Relaxed point defects in Be3Te5Zn4H4 (P1)

Each is one defect in a periodic cell, named by the atoms that it adds and removes. Nearby atoms may have rearranged, and its site needn't be the most stable one. Unless it was free, the lattice is the bulk crystal's, which may come from another functional.

Sb in place of one Te atom (Be21H28SbTe34Zn28, charge +1), relaxed in HSE06:
112
Lattice="10.5151 -3.6657 -0.0004 8.4052 7.3291 -0.0005 2.1692 1.0229 20.7273" pbc="T T T"
Be 10.525 -3.654 0.013
Be 4.21 0.009 0.007
Be 8.417 0.016 0.011
Be 12.621 0.01 0.01
Be 6.311 3.681 0.012
Be 10.517 3.681 0.009
Be 14.719 3.678 0.008
Te 6.301 -1.204 0.654
Te 10.506 -1.206 0.65
Te 4.197 2.456 0.651
Te 8.401 2.466 0.652
Te 12.603 2.46 0.651
Te 16.808 2.462 0.654
Te 10.505 6.124 0.663
Zn 6.266 -1.229 3.267
Zn 10.464 -1.244 3.262
Zn 4.174 2.427 3.264
Zn 8.372 2.446 3.264
Zn 16.779 2.44 3.267
Zn 12.564 2.45 3.263
Zn 10.469 6.106 3.272
Te 4.175 0 4.239
Te 8.373 0.013 4.216
Te 12.578 0.004 4.205
Te 6.262 3.668 4.232
Te 10.47 3.669 4.232
Te 14.677 3.664 4.23
Te 18.887 3.654 4.224
Zn 4.222 0.015 6.844
Zn 8.494 0.091 6.809
Zn 12.525 0.057 6.787
Zn 6.224 3.721 6.831
Zn 10.467 3.674 6.837
Zn 14.707 3.698 6.831
Zn 18.96 3.744 6.836
Te 6.38 -1.201 7.806
Te 4.08 2.457 7.81
Te 8.321 2.486 7.81
Te 12.576 2.454 7.808
Te 16.809 2.48 7.803
Te 10.517 6.094 7.801
Sb 10.461 -1.25 7.868
Zn 6.302 -1.229 10.435
Zn 10.482 -1.239 10.419
Zn 4.16 2.437 10.44
Zn 8.374 2.422 10.435
Zn 12.584 2.428 10.436
Zn 16.809 2.44 10.429
Zn 10.477 6.098 10.426
Te 4.187 -0.009 11.36
Te 8.389 -0.002 11.4
Te 12.581 -0.002 11.391
Te 6.27 3.663 11.363
Te 10.479 3.659 11.364
Te 14.692 3.656 11.361
Te 18.901 3.655 11.397
Zn 4.15 0.035 14.004
Zn 8.352 0.04 14.031
Zn 12.557 0.035 14.025
Zn 6.243 3.702 14.007
Zn 10.452 3.696 14.005
Zn 14.662 3.701 14.003
Zn 18.865 3.692 14.025
Te 10.465 6.133 14.95
Te 10.462 -1.196 14.962
Te 4.155 2.469 14.953
Te 8.354 2.48 14.958
Te 12.567 2.477 14.951
Te 16.764 2.471 14.957
Te 14.661 6.135 14.952
H 12.067 -2.319 17.194
H 14.163 1.349 17.194
H 5.762 1.357 17.19
H 9.953 1.353 17.194
H 7.84 5.006 17.195
H 12.049 4.997 17.193
H 16.258 5.002 17.192
Be 11.04 -1.318 17.314
Be 17.334 2.347 17.314
Be 4.731 2.352 17.31
Be 8.928 2.356 17.314
Be 13.137 2.354 17.31
Be 11.031 6.009 17.306
Be 15.235 6.011 17.309
H 7.486 -0.139 17.797
H 11.685 -0.135 17.802
H 5.383 3.535 17.792
H 9.579 3.537 17.799
H 13.795 3.531 17.8
H 17.989 3.523 17.803
H 11.686 7.187 17.793
Be 2.622 1.087 18.115
Be 6.823 1.091 18.119
Be 11.024 1.097 18.117
Be 15.23 1.093 18.118
Be 8.915 4.764 18.115
Be 13.124 4.758 18.114
Be 17.328 4.754 18.118
H 9.952 -1.584 18.204
H 3.641 2.088 18.199
H 7.837 2.1 18.204
H 12.037 2.109 18.194
H 16.244 2.1 18.206
H 9.931 5.77 18.19
H 14.132 5.771 18.189
H 12.475 -2.675 19.364
H 6.141 0.995 19.36
H 10.351 1.017 19.363
H 14.559 0.992 19.362
H 8.25 4.684 19.364
H 12.455 4.695 19.361
H 16.646 4.69 19.361

Sb in place of one Te atom (Be21H28SbTe34Zn28, atomic moments summing to 0.7 μB), relaxed in HSE06:
112
Lattice="10.5151 -3.6657 -0.0004 8.4052 7.3291 -0.0005 2.1692 1.0229 20.7273" pbc="T T T"
Be 10.525 -3.652 0.012
Be 4.209 0.011 0.003
Be 8.417 0.016 0.01
Be 12.621 0.01 0.007
Be 6.311 3.683 0.008
Be 10.517 3.682 0.006
Be 14.718 3.679 0.004
Te 6.299 -1.202 0.648
Te 10.506 -1.203 0.648
Te 4.199 2.46 0.648
Te 8.401 2.469 0.647
Te 12.604 2.462 0.649
Te 16.808 2.465 0.648
Te 10.504 6.126 0.659
Zn 6.272 -1.209 3.272
Zn 10.471 -1.225 3.273
Zn 4.175 2.446 3.272
Zn 8.376 2.457 3.271
Zn 12.576 2.457 3.272
Zn 16.783 2.454 3.272
Zn 10.471 6.116 3.279
Te 4.171 0.009 4.229
Te 8.373 0.02 4.209
Te 12.581 0.009 4.201
Te 6.268 3.677 4.224
Te 10.475 3.674 4.226
Te 14.68 3.679 4.221
Te 18.885 3.662 4.217
Zn 12.507 0.023 6.809
Zn 8.458 0.051 6.826
Zn 6.224 3.701 6.84
Zn 10.46 3.661 6.846
Zn 14.689 3.69 6.841
Zn 18.925 3.74 6.847
Zn 4.183 0.005 6.851
Te 6.33 -1.202 7.794
Sb 10.45 -1.242 7.847
Te 12.573 2.448 7.797
Te 4.097 2.456 7.797
Te 8.325 2.474 7.798
Te 16.792 2.469 7.79
Te 10.489 6.091 7.79
Zn 6.303 -1.209 10.426
Zn 10.488 -1.22 10.405
Zn 8.384 2.435 10.424
Zn 12.596 2.44 10.425
Zn 4.172 2.456 10.429
Zn 16.813 2.454 10.42
Zn 10.479 6.112 10.419
Te 4.185 0.004 11.353
Te 8.39 0.007 11.39
Te 12.589 0.006 11.38
Te 6.281 3.673 11.357
Te 10.488 3.668 11.356
Te 14.697 3.67 11.353
Te 18.902 3.667 11.385
Zn 4.144 0.033 13.985
Zn 8.346 0.037 14.008
Zn 12.554 0.033 13.999
Zn 6.24 3.699 13.988
Zn 10.449 3.694 13.986
Zn 14.656 3.699 13.984
Zn 18.857 3.692 14.001
Te 4.15 2.468 14.95
Te 12.563 2.474 14.946
Te 10.459 6.132 14.946
Te 14.657 6.133 14.949
Te 10.46 -1.195 14.956
Te 8.352 2.477 14.954
Te 16.76 2.469 14.954
H 12.07 -2.316 17.192
H 5.765 1.36 17.188
H 9.956 1.355 17.193
H 14.165 1.352 17.192
H 7.842 5.008 17.194
H 12.051 5 17.191
H 16.26 5.005 17.19
Be 11.039 -1.317 17.301
Be 17.334 2.347 17.304
Be 4.731 2.353 17.3
Be 8.928 2.357 17.304
Be 13.137 2.354 17.299
Be 11.03 6.01 17.295
Be 15.233 6.011 17.299
H 7.483 -0.141 17.796
H 11.683 -0.137 17.8
H 5.381 3.533 17.792
H 9.577 3.535 17.798
H 13.793 3.529 17.799
H 17.986 3.522 17.802
H 11.682 7.185 17.793
Be 2.623 1.088 18.112
Be 6.824 1.092 18.116
Be 11.026 1.097 18.114
Be 15.232 1.093 18.115
Be 8.917 4.764 18.112
Be 13.125 4.758 18.11
Be 17.329 4.755 18.114
H 9.958 -1.588 18.2
H 3.647 2.084 18.197
H 7.843 2.095 18.202
H 12.043 2.104 18.192
H 16.25 2.095 18.204
H 9.937 5.766 18.188
H 14.138 5.766 18.188
H 12.478 -2.671 19.361
H 6.14 0.999 19.355
H 10.356 1.02 19.36
H 14.561 0.993 19.358
H 8.252 4.687 19.359
H 12.457 4.696 19.357
H 16.647 4.691 19.356

Sb in place of one Te atom (Be21H28SbTe34Zn28, charge -1), relaxed in HSE06:
112
Lattice="10.5151 -3.6657 -0.0004 8.4052 7.3291 -0.0005 2.1692 1.0229 20.7273" pbc="T T T"
Be 10.524 -3.651 0.021
Be 4.21 0.01 0.011
Be 8.417 0.014 0.019
Be 12.62 0.009 0.018
Be 6.312 3.681 0.016
Be 10.518 3.681 0.015
Be 14.717 3.679 0.012
Te 6.298 -1.202 0.655
Te 10.506 -1.203 0.662
Te 4.2 2.459 0.652
Te 8.403 2.467 0.653
Te 12.606 2.462 0.654
Te 16.808 2.464 0.652
Te 10.504 6.126 0.664
Zn 6.277 -1.199 3.292
Zn 10.485 -1.208 3.307
Zn 12.591 2.449 3.293
Zn 4.171 2.458 3.289
Zn 8.38 2.453 3.291
Zn 16.789 2.458 3.289
Zn 10.47 6.118 3.297
Te 4.166 0.013 4.233
Te 8.371 0.017 4.224
Te 12.595 0.014 4.226
Te 6.275 3.677 4.227
Te 10.486 3.67 4.23
Te 14.688 3.685 4.23
Te 18.885 3.666 4.223
Zn 12.505 -0.052 6.884
Zn 4.119 -0.009 6.875
Zn 8.437 -0.048 6.88
Zn 10.49 3.637 6.873
Zn 6.269 3.659 6.865
Zn 14.687 3.696 6.873
Zn 18.866 3.751 6.88
Te 6.25 -1.188 7.789
Sb 10.47 -1.222 7.806
Te 4.169 2.443 7.787
Te 8.369 2.435 7.788
Te 12.61 2.435 7.786
Te 16.778 2.436 7.787
Te 10.434 6.081 7.791
Zn 6.305 -1.198 10.407
Zn 10.499 -1.213 10.351
Zn 8.396 2.438 10.407
Zn 12.61 2.439 10.404
Zn 4.183 2.463 10.406
Zn 16.818 2.458 10.406
Zn 10.48 6.117 10.409
Te 4.186 0.011 11.361
Te 8.4 0.008 11.389
Te 12.598 0.007 11.383
Te 6.293 3.676 11.364
Te 10.501 3.669 11.362
Te 14.705 3.68 11.36
Te 18.905 3.678 11.388
Zn 4.139 0.033 13.976
Zn 8.342 0.036 13.987
Zn 12.556 0.034 13.983
Zn 6.24 3.698 13.978
Zn 10.448 3.693 13.978
Zn 14.653 3.699 13.974
Zn 18.852 3.69 13.986
Te 10.458 -1.195 14.959
Te 4.151 2.468 14.958
Te 8.351 2.475 14.96
Te 12.562 2.473 14.956
Te 16.756 2.468 14.962
Te 10.454 6.133 14.955
Te 14.654 6.135 14.956
H 12.072 -2.311 17.196
H 5.767 1.364 17.193
H 9.958 1.358 17.199
H 14.168 1.355 17.198
H 7.843 5.011 17.199
H 12.052 5.004 17.196
H 16.26 5.008 17.195
Be 11.036 -1.315 17.3
Be 17.332 2.348 17.306
Be 4.73 2.354 17.302
Be 8.927 2.357 17.305
Be 13.136 2.355 17.303
Be 11.028 6.011 17.298
Be 15.232 6.013 17.3
H 7.48 -0.14 17.797
H 11.68 -0.136 17.802
H 5.378 3.535 17.794
H 9.574 3.536 17.799
H 13.79 3.53 17.801
H 17.983 3.523 17.803
H 11.678 7.187 17.795
Be 2.622 1.09 18.119
Be 6.824 1.093 18.123
Be 11.026 1.097 18.121
Be 15.231 1.094 18.124
Be 8.917 4.765 18.118
Be 13.125 4.759 18.118
Be 17.329 4.755 18.12
H 9.959 -1.589 18.202
H 3.648 2.083 18.202
H 7.845 2.094 18.206
H 12.045 2.102 18.197
H 16.252 2.093 18.21
H 9.938 5.765 18.193
H 14.139 5.766 18.192
H 12.48 -2.67 19.367
H 6.143 0.996 19.36
H 10.359 1.016 19.366
H 14.563 0.991 19.365
H 8.257 4.684 19.364
H 12.46 4.695 19.363
H 16.65 4.69 19.36
